Relaxed crystal structures

VP (P63/mmc), relaxed in r2SCAN+rVV10:
{"group": "P6_3/mmc", "cell": {"a": 3.25, "c": 6.054}, "sites": [["V", "2a", 0, 0, 0], ["P", "2c", "1/3", "2/3", 0.25]]}

Zr2PTe2 (R-3m), relaxed in r2SCAN+rVV10:
{"group": "R-3m", "cell": {"a": 3.834, "c": 29.635}, "sites": [["Zr", "6c", 0, 0, 0.3821], ["Te", "6c", 0, 0, 0.2213], ["P", "3a", 0, 0, 0]]}

Y2PBr2 (R-3m), relaxed in r2SCAN+rVV10:
{"group": "R-3m", "cell": {"a": 3.985, "c": 29.313}, "sites": [["Y", "6c", 0, 0, 0.3852], ["Br", "6c", 0, 0, 0.2198], ["P", "3a", 0, 0, 0]]}

Y2PCl2 (R-3m), relaxed in r2SCAN+rVV10:
{"group": "R-3m", "cell": {"a": 3.93, "c": 27.655}, "sites": [["Y", "6c", 0, 0, 0.3891], ["Cl", "6c", 0, 0, 0.2188], ["P", "3a", 0, 0, 0]]}

Lu2PBr2 (P-3m1), relaxed in r2SCAN+rVV10:
{"group": "P-3m1", "cell": {"a": 3.874, "c": 9.677}, "sites": [["Lu", "2d", "1/3", "2/3", 0.1513], ["Br", "2d", "1/3", "2/3", 0.6642], ["P", "1a", 0, 0, 0]]}

TaP2 (C2/m), relaxed in r2SCAN+rVV10:
{"group": "C2/m", "cell": {"a": 8.847, "b": 3.281, "c": 7.504, "beta": 119.3}, "sites": [["Ta", "4i", 0.1601, 0, 0.2003], ["P", "4i", 0.4039, 0, 0.1007], ["P", "4i", 0.133, 0, 0.5255]]}

Sc2PCl2 (R-3m), relaxed in r2SCAN+rVV10:
{"group": "R-3m", "cell": {"a": 3.68, "c": 26.971}, "sites": [["Sc", "6c", 0, 0, 0.3872], ["Cl", "6c", 0, 0, 0.2219], ["P", "3a", 0, 0, 0]]}
